Relaxed point defects in BaSe3 (P-421m)

Each is one defect in a periodic cell, named by the atoms that it adds and removes. Nearby atoms may have rearranged, and its site needn't be the most stable one. Unless it was free, the lattice is the bulk crystal's, which may come from another functional.

One interstitial Se atom (Ba12Se37, charge -1, atomic moments summing to 0.6 μB), loosely relaxed in r2SCAN:
49
Lattice="7.3568 7.3568 0 -7.3568 7.3568 0 0 0 12.848" pbc="T T T"
Ba 0.037 7.318 0.02
Ba 3.717 10.976 0.018
Ba -3.483 11.169 0.024
Ba -0.148 14.495 0.039
Se 0.049 10.976 0.785
Se -0.302 3.982 1.453
Se -5.128 8.787 1.86
Se -1.397 9.591 2.069
Se 1.433 12.418 2.085
Se -1.688 2.048 2.183
Se 1.621 5.363 2.162
Se -2.306 5.973 2.202
Se 2.261 8.772 2.303
Se 5.083 5.927 2.371
Se 3.649 7.371 3.644
Se -3.685 7.334 3.66
Ba -7.255 7.401 4.227
Ba -3.747 10.903 4.213
Ba -3.646 3.727 4.288
Ba -0.047 7.316 4.29
Se 0.031 3.625 5.014
Se 0.005 11.022 5.049
Se -1.374 2.237 6.336
Se 1.425 5.037 6.33
Se 5.094 5.925 6.415
Se -1.407 9.626 6.354
Se 1.4 12.427 6.369
Se -5.038 8.705 6.51
Se 2.269 8.754 6.455
Se -2.2 5.875 6.574
Se 3.692 7.329 7.726
Se -3.627 7.289 7.835
Ba 0.003 7.359 8.547
Ba -3.668 11.021 8.519
Ba 3.675 11.021 8.543
Ba 0.01 14.685 8.532
Se 0.021 3.651 9.192
Se 0.021 11.014 9.303
Se -1.437 2.238 10.456
Se 1.429 5.109 10.469
Se -4.974 8.649 10.633
Se -1.389 9.624 10.621
Se 1.415 12.413 10.639
Se 5.07 5.96 10.656
Se -2.205 5.88 10.8
Se 2.272 8.758 10.766
Se 3.684 7.33 12.03
Se -3.638 7.291 12.093
Se 0.983 2.678 12.795

One interstitial Se atom (Ba12Se37, charge -3, atomic moments summing to 0.7 μB), loosely relaxed in r2SCAN:
49
Lattice="7.3568 7.3568 0 -7.3568 7.3568 0 0 0 12.848" pbc="T T T"
Ba -3.516 3.946 0.094
Ba -0.252 7.251 0.103
Ba -7.085 7.475 0.105
Ba -3.767 10.781 0.099
Se -3.674 7.355 0.471
Se 0.002 3.665 0.649
Se 0.036 10.945 1.007
Se -1.424 2.236 1.932
Se 1.409 5.101 1.951
Se 2.23 8.811 2.147
Se 5.101 5.958 2.193
Se -1.465 9.588 2.275
Se 1.567 12.604 2.316
Se -1.894 5.566 2.66
Se -5.441 9.149 2.652
Se -3.902 7.143 3.122
Se 3.644 7.359 3.465
Ba -0.036 0.06 4.338
Ba 3.653 3.753 4.339
Ba 0.032 7.355 4.333
Ba 3.713 10.978 4.326
Se 0.022 11.054 5.028
Se -0.06 3.713 5.254
Se 1.453 12.492 6.288
Se -1.391 9.661 6.381
Se -1.422 2.243 6.537
Se 1.436 5.124 6.47
Se -2.255 5.94 6.496
Se -5.094 8.794 6.472
Se 5.084 5.979 6.576
Se 2.289 8.756 6.551
Se -3.689 7.359 7.739
Se 3.677 7.364 7.902
Ba 3.671 3.696 8.58
Ba 0.026 7.368 8.593
Ba 3.601 11.061 8.609
Ba 0.059 14.621 8.614
Se 0.026 3.698 9.272
Se 0.18 11.178 9.463
Se -1.988 5.676 10.525
Se -1.393 2.266 10.569
Se 1.427 5.107 10.619
Se -5.359 9.044 10.552
Se -1.517 9.523 10.592
Se 1.574 12.592 10.77
Se 5.124 5.919 10.874
Se -3.35 7.692 10.94
Se 2.266 8.79 10.854
Se 3.684 7.351 12.142

Ba in place of one Se atom (Ba13Se35, charge +2), relaxed in r2SCAN:
48
Lattice="7.3568 7.3568 0 -7.3568 7.3568 0 0 0 12.848" pbc="T T T"
Ba 0.061 3.632 0.606
Se 0.01 11.028 0.876
Se 5.231 5.83 2.041
Se 2.119 8.881 2.002
Se -2.25 5.896 2.158
Se -5.089 8.814 2.166
Se -1.4 9.621 2.173
Se 1.401 12.458 2.179
Se -1.819 1.9 2.354
Se 1.816 5.463 2.388
Se 3.663 7.354 2.921
Se -3.676 7.341 3.431
Ba 0.01 0.011 4.353
Ba -0.012 7.357 4.356
Ba -3.631 11.027 4.363
Ba 3.633 11.035 4.352
Se 0.005 3.686 5.095
Se 0.002 11.035 5.115
Se -1.408 2.297 6.406
Se 1.401 5.075 6.427
Se -1.393 9.625 6.423
Se 1.392 12.456 6.421
Se -2.3 5.966 6.462
Se 5.073 5.987 6.478
Se 2.282 8.743 6.475
Se -5.067 8.764 6.458
Se -3.689 7.36 7.787
Se 3.675 7.361 7.812
Ba -0.005 0.053 8.54
Ba -3.662 3.675 8.533
Ba 3.656 3.69 8.538
Ba -0.001 7.317 8.541
Se 0.006 11.041 9.201
Se -0.001 3.686 9.416
Se -1.391 9.645 10.535
Se 1.39 12.447 10.544
Se 5.077 5.972 10.653
Se 2.271 8.762 10.659
Se -1.405 2.301 10.791
Se 1.399 5.087 10.798
Se -2.29 5.957 10.938
Se -5.104 8.799 10.964
Se 3.655 7.342 11.969
Se -3.692 7.363 12.272
Ba -0.021 7.603 12.783
Ba -3.387 11.043 12.79
Ba 3.407 11.04 12.791
Ba -0.014 14.437 12.778

Ba in place of one Se atom (Ba13Se35, charge -2), loosely relaxed in r2SCAN:
48
Lattice="7.3568 7.3568 0 -7.3568 7.3568 0 0 0 12.848" pbc="T T T"
Ba 0.132 7.517 0.108
Ba 3.516 11.013 0.122
Ba -3.52 11.168 0.116
Ba -0.031 14.561 0.152
Se 0.018 11.045 0.846
Se 1.459 5.125 2.079
Se -1.403 9.627 2.135
Se -1.439 2.23 2.151
Se -2.218 5.922 2.232
Se -5.093 8.797 2.242
Se 1.408 12.444 2.208
Se 5.077 5.986 2.393
Se 2.309 8.759 2.373
Se -3.688 7.325 3.49
Se 3.698 7.383 3.727
Ba -0.064 0.127 4.301
Ba -3.557 3.617 4.284
Ba 3.558 3.754 4.271
Ba 0.086 7.221 4.268
Se 0.007 3.668 4.916
Se -0.002 11.019 5.008
Se -1.45 9.583 6.209
Se 1.384 12.432 6.345
Se -1.372 2.316 6.38
Se 1.387 5.057 6.388
Se -2.262 5.955 6.508
Se -5.079 8.764 6.523
Se 2.272 8.788 6.536
Se 5.103 5.952 6.555
Se -3.678 7.342 7.804
Se 3.675 7.364 7.83
Ba -3.73 3.821 8.605
Ba -7.242 7.315 8.626
Ba -0.104 7.464 8.593
Ba -3.584 10.933 8.6
Se -0.008 3.677 8.941
Se -0.107 10.913 9.484
Se -1.477 2.222 10.236
Se 1.447 5.148 10.269
Se 5.123 5.964 10.777
Se 2.26 8.827 10.755
Se -1.551 9.495 10.763
Se 1.647 12.703 10.818
Se -1.919 5.612 11.123
Se -5.458 9.153 11.16
Se -3.962 7.096 11.521
Se 3.684 7.387 12.062
Ba -0.041 3.671 12.738

Ba in place of one Se atom (Ba13Se35, charge -4), loosely relaxed in r2SCAN:
48
Lattice="7.3568 7.3568 0 -7.3568 7.3568 0 0 0 12.848" pbc="T T T"
Ba 0.032 7.46 0.032
Ba 3.585 11.018 0.032
Ba -3.561 11.074 0.038
Ba -0.032 14.587 0.048
Se 0.024 11.045 0.845
Se -1.414 2.209 2.055
Se 1.43 5.089 2.07
Se -2.087 5.799 2.116
Se -1.408 9.622 2.129
Se -5.187 8.878 2.182
Se 1.454 12.476 2.175
Se 5.069 5.952 2.347
Se 2.288 8.759 2.336
Se -3.719 7.3 3.296
Se 3.69 7.371 3.671
Ba -0.047 0.123 4.242
Ba -3.517 3.636 4.209
Ba 3.551 3.717 4.245
Ba 0.041 7.209 4.224
Se 0.01 3.672 4.894
Se 0.008 11.022 5.042
Se -1.405 2.271 6.285
Se 1.399 5.079 6.305
Se -1.428 9.615 6.319
Se 1.412 12.452 6.331
Se -2.246 5.925 6.531
Se 5.099 5.927 6.501
Se -5.119 8.782 6.488
Se 2.251 8.787 6.451
Se 3.646 7.346 7.741
Se -3.699 7.349 7.79
Ba 0.011 0.148 8.635
Ba 3.517 3.647 8.626
Ba -3.589 3.682 8.594
Ba -0.017 7.269 8.599
Se 0.005 11.042 9.368
Se -0.027 3.736 9.495
Se -1.76 1.959 10.432
Se 1.723 5.447 10.449
Se -1.469 9.584 10.632
Se 1.491 12.53 10.648
Se -1.972 5.646 10.928
Se 5.093 5.94 10.866
Se 2.247 8.805 10.865
Se -5.405 9.076 11.004
Se -3.652 7.265 11.88
Se 3.665 7.365 12.171
Ba 0.003 3.668 12.548

Ba in place of one Se atom (Ba13Se35, charge -1, atomic moments summing to 0.6 μB), loosely relaxed in r2SCAN:
48
Lattice="7.3568 7.3568 0 -7.3568 7.3568 0 0 0 12.848" pbc="T T T"
Ba 0.124 7.535 0.109
Ba 3.503 10.936 0.133
Ba -3.494 11.142 0.11
Ba -0.115 14.525 0.149
Se 0.019 11.044 0.87
Se 1.462 5.144 2.046
Se -1.47 2.208 2.084
Se -2.202 5.901 2.204
Se -5.14 8.818 2.201
Se -1.406 9.624 2.151
Se 1.414 12.453 2.213
Se 5.061 5.966 2.395
Se 2.295 8.757 2.382
Se -3.702 7.329 3.411
Se 3.689 7.377 3.727
Ba -0.074 0.127 4.289
Ba -3.557 3.628 4.281
Ba 3.539 3.731 4.264
Ba 0.071 7.218 4.267
Se -0.004 3.669 4.992
Se 0.011 11.037 5.017
Se -1.424 9.613 6.259
Se 1.402 12.455 6.333
Se -1.39 2.304 6.407
Se 1.378 5.053 6.415
Se 5.088 5.948 6.525
Se -2.27 5.973 6.528
Se -5.083 8.759 6.527
Se 2.272 8.787 6.516
Se -3.68 7.361 7.828
Se 3.673 7.362 7.812
Ba -3.728 3.792 8.583
Ba -7.281 7.309 8.596
Ba -0.07 7.453 8.561
Ba -3.601 10.954 8.559
Se -0.019 3.667 8.989
Se 0.018 11.054 9.433
Se -1.474 2.228 10.315
Se 1.439 5.13 10.311
Se 2.274 8.793 10.741
Se -1.418 9.625 10.703
Se 5.091 5.957 10.756
Se 1.563 12.611 10.799
Se -2.015 5.744 11.027
Se -5.309 9.024 11.014
Se -3.914 7.131 11.941
Se 3.661 7.354 12.054
Ba 0.002 3.654 12.74

Ba in place of one Se atom (Ba13Se35, charge -3, atomic moments summing to 0.6 μB), relaxed in r2SCAN:
48
Lattice="7.3568 7.3568 0 -7.3568 7.3568 0 0 0 12.848" pbc="T T T"
Ba 0.074 7.48 0.037
Ba 3.565 10.971 0.04
Ba -3.542 11.101 0.038
Ba -0.08 14.568 0.048
Se 0.023 11.044 0.835
Se -1.425 2.229 2.045
Se 1.405 5.103 2.056
Se -1.403 9.633 2.124
Se -2.137 5.861 2.168
Se -5.164 8.85 2.164
Se 1.437 12.469 2.165
Se 5.06 5.953 2.336
Se 2.289 8.76 2.326
Se -3.714 7.303 3.33
Se 3.684 7.37 3.661
Ba -0.072 0.121 4.239
Ba -3.539 3.619 4.225
Ba 3.549 3.724 4.24
Ba 0.06 7.237 4.24
Se 0.006 3.673 4.885
Se 0.008 11.028 5.04
Se -1.397 2.279 6.283
Se 1.39 5.074 6.299
Se -1.425 9.628 6.325
Se 1.411 12.45 6.337
Se -2.265 5.95 6.526
Se 5.092 5.932 6.48
Se -5.097 8.758 6.512
Se 2.256 8.787 6.452
Se 3.655 7.349 7.735
Se -3.688 7.348 7.816
Ba -0.026 0.113 8.61
Ba -3.578 3.658 8.587
Ba 3.538 3.691 8.599
Ba 0.015 7.274 8.588
Se 0.01 11.043 9.311
Se -0.025 3.729 9.538
Se -1.75 1.944 10.47
Se 1.728 5.443 10.484
Se -1.428 9.626 10.611
Se 1.441 12.479 10.636
Se 2.257 8.798 10.845
Se -2.036 5.716 10.903
Se 5.084 5.938 10.85
Se -5.298 8.976 10.91
Se -3.658 7.282 12.065
Se 3.663 7.361 12.156
Ba 0.03 3.639 12.539

Se in place of one Ba atom (Ba11Se37, charge +2, atomic moments summing to 1.3 μB), loosely relaxed in r2SCAN:
48
Lattice="7.3568 7.3568 0 -7.3568 7.3568 0 0 0 12.848" pbc="T T T"
Ba -0.051 7.352 0.036
Ba -3.625 3.659 0.11
Ba 3.619 3.665 0.097
Se 0.023 3.681 0.827
Se -0.053 11.016 0.841
Se -1.363 2.306 2.101
Se 1.369 5.131 2.118
Se -1.445 9.622 2.124
Se 1.403 12.334 2.095
Se -2.305 5.96 2.247
Se 5.01 5.963 2.166
Se -5.071 8.742 2.169
Se 2.256 8.745 2.214
Se 3.641 7.319 3.529
Se -3.706 7.386 3.536
Ba -0.004 14.665 4.051
Ba 3.629 3.685 4.279
Ba -0.027 7.358 4.338
Ba 3.688 11 4.306
Se 0.006 3.691 5.007
Se -0.011 11.006 5.005
Se -1.389 2.267 6.299
Se 1.409 12.405 6.301
Se 1.357 5.082 6.391
Se 5.043 5.944 6.439
Se -5.046 8.775 6.44
Se -1.403 9.659 6.381
Se -2.29 5.941 6.549
Se 2.257 8.754 6.539
Se 3.69 7.343 7.801
Se -3.708 7.363 7.806
Ba 0.016 14.695 8.244
Ba 3.663 3.705 8.469
Ba 3.672 11.005 8.529
Ba -0.023 7.371 8.583
Se 0.084 3.64 9.373
Se -0.095 11.092 9.411
Se 1.475 5.085 10.647
Se -1.534 9.659 10.635
Se -1.286 2.3 10.741
Se -2.317 5.897 10.801
Se -5.103 8.621 10.848
Se 1.247 12.407 10.829
Se 2.276 8.831 10.861
Se 5.062 6.127 10.954
Se 7.316 7.335 11.399
Se -3.711 7.24 12.165
Se 3.636 7.482 12.28

Se in place of one Ba atom (Ba11Se37, charge +4), relaxed in r2SCAN:
48
Lattice="7.3568 7.3568 0 -7.3568 7.3568 0 0 0 12.848" pbc="T T T"
Ba -0.034 7.393 0.004
Ba -3.514 3.629 0.061
Ba -3.751 10.954 0.056
Se -0.172 10.977 0.54
Se 0.084 3.66 0.867
Se 0.793 13.051 1.219
Se -1.198 2.156 2.104
Se 1.426 5.141 2.129
Se -5.138 8.545 2.111
Se -1.464 9.785 2.114
Se -2.244 5.91 2.222
Se 4.826 6.198 2.248
Se 2.133 9.004 2.221
Se -3.683 7.315 3.468
Se 3.508 7.589 3.553
Ba 3.608 3.649 4.332
Ba -0.033 7.429 4.33
Ba -0.004 14.595 4.297
Ba -3.477 3.686 4.41
Se 0.044 3.637 5.035
Se 0.029 11.025 5.067
Se 1.37 5.112 6.332
Se -1.279 2.206 6.382
Se -1.411 9.665 6.37
Se 1.481 12.373 6.363
Se 5.063 5.932 6.534
Se -2.218 5.951 6.541
Se -5.068 8.667 6.46
Se 2.293 8.788 6.552
Se -3.675 7.311 7.811
Se 3.682 7.352 7.819
Ba 3.556 3.632 8.438
Ba -3.501 3.591 8.531
Ba -7.275 7.286 8.509
Ba 0.038 7.328 8.552
Se -0.09 10.987 9.262
Se 0.188 3.685 9.423
Se -1.569 9.626 10.491
Se 1.354 12.165 10.636
Se 1.542 5.17 10.693
Se -1.134 2.264 10.759
Se -2.253 5.854 10.768
Se 2.351 8.835 10.839
Se -5.036 8.594 10.864
Se 5.312 6.203 11.311
Se -3.635 7.196 12.117
Se -0.013 14.576 12.1
Se 3.608 7.544 12.372

Se in place of one Ba atom (Ba11Se37, charge -2), loosely relaxed in r2SCAN:
48
Lattice="7.3568 7.3568 0 -7.3568 7.3568 0 0 0 12.848" pbc="T T T"
Se -5.622 8.567 0.428
Se -0.056 11.061 0.793
Se -0.315 3.875 0.852
Se -1.468 9.591 2.048
Se -1.515 2.335 2.149
Se 1.336 5.081 2.062
Se 5.023 5.986 2.148
Se 1.358 12.406 2.136
Se -2.356 5.967 2.161
Se 2.192 8.741 2.192
Se -5.144 8.904 2.728
Se 3.606 7.332 3.496
Se -3.683 7.199 3.752
Ba -0.077 7.293 4.239
Ba 7.208 7.278 4.189
Ba 3.796 3.846 4.328
Ba 3.616 11.014 4.252
Se -0.041 3.657 5.009
Se -0.026 11.006 5.013
Se -1.416 2.224 6.32
Se 1.391 5.056 6.324
Se -1.437 9.593 6.327
Se 1.334 12.437 6.341
Se 2.226 8.73 6.45
Se -2.27 5.865 6.458
Se -5.093 8.7 6.482
Se 5.077 5.985 6.558
Se -3.692 7.295 7.82
Se 3.603 7.361 7.837
Ba -0.027 7.28 8.531
Ba -3.697 11.01 8.542
Ba 3.693 10.973 8.551
Ba -0.009 14.672 8.707
Se 0 3.556 9.274
Se 0.023 10.979 9.261
Se -4.976 8.653 10.507
Se -1.405 2.222 10.629
Se 1.387 5.002 10.582
Se -2.158 5.823 10.593
Se 5.02 5.939 10.643
Se -1.423 9.603 10.585
Se 1.391 12.373 10.601
Se 2.203 8.713 10.731
Se -3.62 7.251 11.92
Se 3.691 7.342 11.998
Ba 3.684 3.75 12.79
Ba -0.078 7.35 12.78
Ba 3.591 11.061 12.797

Se in place of one Ba atom (Ba11Se37, charge -4), loosely relaxed in r2SCAN:
48
Lattice="7.3568 7.3568 0 -7.3568 7.3568 0 0 0 12.848" pbc="T T T"
Ba 3.609 10.6 0.003
Se 0.008 11.086 0.7
Se 0.022 3.672 0.783
Se -1.441 9.708 2.017
Se 1.468 12.381 2.028
Se -1.383 2.293 2.148
Se 1.337 5.175 2.112
Se -2.33 5.932 2.239
Se -5.041 8.856 2.198
Se 5.014 6.066 2.316
Se 2.214 8.839 2.637
Se -3.695 7.425 3.521
Se 3.667 7.354 3.816
Ba -7.292 7.328 4.137
Ba 3.71 3.775 4.238
Ba -0.141 7.396 4.28
Ba -3.581 3.665 4.351
Se 0.052 3.72 4.946
Se 0.008 11.056 5.042
Se 1.462 5.226 6.141
Se -1.256 2.25 6.316
Se -1.437 9.672 6.345
Se 1.474 12.424 6.329
Se -2.3 5.941 6.528
Se 5.189 5.985 6.548
Se -5.06 8.787 6.488
Se 2.315 8.733 6.562
Se -3.677 7.387 7.839
Se 3.736 7.345 7.996
Ba 3.513 3.791 8.52
Ba 0.032 7.283 8.562
Ba -3.407 3.449 8.663
Ba -7.183 7.258 8.804
Se 0.082 3.985 9.107
Se 0.196 10.83 9.17
Se 5.19 5.84 10.445
Se -1.438 9.664 10.459
Se 1.571 12.191 10.538
Se 2.25 8.611 10.578
Se 1.34 5.188 10.749
Se -2.289 5.859 10.74
Se -4.954 8.872 10.756
Se -1.172 2.068 10.857
Se 6.276 7.247 11.97
Se -3.763 7.259 12.019
Se 2.862 7.397 12.5
Ba 3.702 3.973 12.777
Ba -0.254 7.398 12.791

Se in place of one Ba atom (Ba11Se37, charge +3, atomic moments summing to 0.6 μB), loosely relaxed in r2SCAN:
48
Lattice="7.3568 7.3568 0 -7.3568 7.3568 0 0 0 12.848" pbc="T T T"
Ba -0.059 7.351 0.02
Ba -3.612 3.664 0.111
Ba 3.62 3.671 0.087
Se 0.018 3.672 0.826
Se -0.045 11.014 0.826
Se -1.359 2.294 2.104
Se 1.356 5.131 2.11
Se -1.444 9.632 2.112
Se 1.406 12.33 2.086
Se 5.008 5.97 2.176
Se -5.079 8.723 2.152
Se 2.266 8.731 2.203
Se -2.291 5.987 2.25
Se 3.639 7.318 3.527
Se -3.718 7.386 3.521
Ba -0.003 14.656 4.086
Ba 3.624 3.68 4.297
Ba 3.706 11.003 4.323
Ba -0.023 7.367 4.35
Se 0 3.682 5.003
Se 0 11.007 5.012
Se -1.382 2.258 6.302
Se 1.417 12.401 6.307
Se 1.339 5.076 6.392
Se 5.038 5.95 6.433
Se -5.039 8.767 6.444
Se -1.394 9.673 6.391
Se 2.254 8.747 6.543
Se -2.292 5.953 6.561
Se 3.684 7.334 7.799
Se -3.704 7.373 7.815
Ba 0.017 14.683 8.25
Ba 3.661 3.718 8.454
Ba 3.675 10.997 8.513
Ba -0.017 7.375 8.581
Se 0.084 3.616 9.372
Se -0.101 11.11 9.413
Se 1.461 5.068 10.641
Se -1.537 9.678 10.626
Se -1.287 2.272 10.722
Se -2.347 5.909 10.795
Se -5.128 8.619 10.841
Se 1.25 12.427 10.812
Se 2.304 8.831 10.867
Se 5.089 6.131 10.975
Se 7.318 7.343 11.453
Se -3.739 7.246 12.15
Se 3.648 7.481 12.282

Se in place of one Ba atom (Ba11Se37, charge +1, atomic moments summing to 0.6 μB), loosely relaxed in r2SCAN:
48
Lattice="7.3568 7.3568 0 -7.3568 7.3568 0 0 0 12.848" pbc="T T T"
Ba -3.614 3.663 0.139
Ba 3.626 3.665 0.113
Ba -0.038 7.343 0.068
Se 0.025 3.666 0.834
Se -0.047 11.018 0.816
Se -1.384 2.31 2.141
Se 1.371 5.133 2.131
Se -1.432 9.611 2.122
Se 1.414 12.343 2.098
Se -2.294 5.979 2.249
Se 5.02 5.959 2.166
Se -5.078 8.743 2.159
Se 2.254 8.739 2.227
Se 3.65 7.313 3.531
Se -3.704 7.398 3.538
Ba 0.008 14.666 4.014
Ba 3.638 3.676 4.256
Ba -0.032 7.358 4.323
Ba 3.684 11.019 4.277
Se 0.004 3.697 5.002
Se -0.011 11.002 5.015
Se -1.406 2.283 6.297
Se 1.41 12.403 6.318
Se 1.366 5.088 6.39
Se 5.046 5.936 6.433
Se -5.046 8.783 6.431
Se -1.401 9.644 6.394
Se 2.258 8.756 6.533
Se -2.292 5.947 6.554
Se 3.692 7.339 7.794
Se -3.716 7.369 7.808
Ba -7.351 7.353 8.21
Ba 3.663 3.697 8.48
Ba 3.67 11.009 8.541
Ba -0.02 7.369 8.593
Se 0.079 3.648 9.368
Se -0.097 11.084 9.421
Se 1.479 5.096 10.637
Se -1.539 9.641 10.634
Se -1.303 2.303 10.731
Se -2.308 5.9 10.808
Se 1.254 12.388 10.849
Se 5.039 6.111 10.944
Se -5.1 8.63 10.862
Se 2.265 8.834 10.863
Se 7.307 7.319 11.344
Se -3.702 7.248 12.178
Se 3.617 7.471 12.28

Se in place of one Ba atom (Ba11Se37, charge -1, atomic moments summing to 0.7 μB), loosely relaxed in r2SCAN:
48
Lattice="7.3568 7.3568 0 -7.3568 7.3568 0 0 0 12.848" pbc="T T T"
Se -5.624 8.578 0.385
Se -0.16 3.655 0.815
Se -0.059 11.067 0.787
Se 1.333 5.036 2.031
Se -1.462 9.588 2.043
Se -1.525 2.297 2.116
Se 5.024 5.993 2.144
Se 1.349 12.406 2.136
Se -2.379 5.975 2.201
Se 2.19 8.728 2.194
Se -5.165 8.874 2.731
Se 3.6 7.314 3.499
Se -3.659 7.193 3.779
Ba 7.184 7.25 4.227
Ba 3.801 3.839 4.328
Ba -0.055 7.307 4.256
Ba 3.595 10.986 4.27
Se -0.041 3.643 5.023
Se -0.025 11.004 5.015
Se -1.425 2.227 6.334
Se 1.376 5.054 6.329
Se -1.435 9.595 6.33
Se 1.344 12.431 6.338
Se -2.292 5.874 6.43
Se -5.088 8.705 6.437
Se 2.215 8.719 6.466
Se 5.073 5.985 6.56
Se -3.702 7.301 7.788
Se 3.602 7.354 7.845
Ba 3.664 3.692 8.528
Ba -0.041 7.295 8.532
Ba 3.661 10.957 8.55
Ba -0.024 14.667 8.694
Se 0.026 11.002 9.248
Se -0.027 3.584 9.313
Se -4.988 8.697 10.47
Se 1.37 5.027 10.614
Se 5.03 5.961 10.646
Se -1.41 9.623 10.582
Se 1.394 12.387 10.594
Se -1.419 2.228 10.657
Se -2.215 5.818 10.663
Se 2.194 8.716 10.723
Se -3.567 7.385 11.899
Se 3.689 7.358 11.996
Ba 3.756 3.803 12.773
Ba -0.032 7.381 12.785
Ba 3.546 11.016 12.809

Se in place of one Ba atom (Ba11Se37, charge -3, atomic moments summing to 0.6 μB), loosely relaxed in r2SCAN:
48
Lattice="7.3568 7.3568 0 -7.3568 7.3568 0 0 0 12.848" pbc="T T T"
Ba 3.553 10.731 0.026
Se -0.005 11.097 0.72
Se 0.027 3.681 0.753
Se -1.417 9.686 2.04
Se -1.4 2.291 2.077
Se 1.353 5.154 2.097
Se 1.444 12.39 2.06
Se -2.328 5.919 2.237
Se -5.034 8.841 2.18
Se 5.004 6.031 2.304
Se 2.203 8.847 2.619
Se -3.689 7.418 3.513
Se 3.658 7.354 3.771
Ba -7.298 7.344 4.103
Ba 3.721 3.738 4.247
Ba -3.577 3.657 4.345
Ba -0.118 7.37 4.29
Se 0.07 3.703 4.971
Se 0.021 11.047 5.049
Se 1.476 5.199 6.174
Se -1.261 2.248 6.329
Se 1.483 12.428 6.328
Se -1.404 9.66 6.364
Se -2.275 5.927 6.53
Se 5.201 5.972 6.536
Se -5.017 8.787 6.455
Se 2.326 8.719 6.566
Se -3.651 7.388 7.821
Se 3.767 7.326 7.94
Ba 3.567 3.771 8.525
Ba -3.476 3.501 8.616
Ba 0.047 7.267 8.571
Ba -7.152 7.326 8.666
Se 0.144 3.879 9.147
Se 0.185 10.881 9.202
Se 5.354 5.838 10.49
Se -1.413 9.649 10.486
Se 2.262 8.648 10.648
Se 1.544 12.274 10.552
Se 1.407 5.168 10.731
Se -2.283 5.851 10.743
Se -4.967 8.829 10.744
Se -1.229 2.121 10.795
Se -3.746 7.256 12.024
Se 5.822 7.445 12.101
Se 2.874 7.357 12.503
Ba 3.711 3.854 12.794
Ba -0.274 7.366 12.832
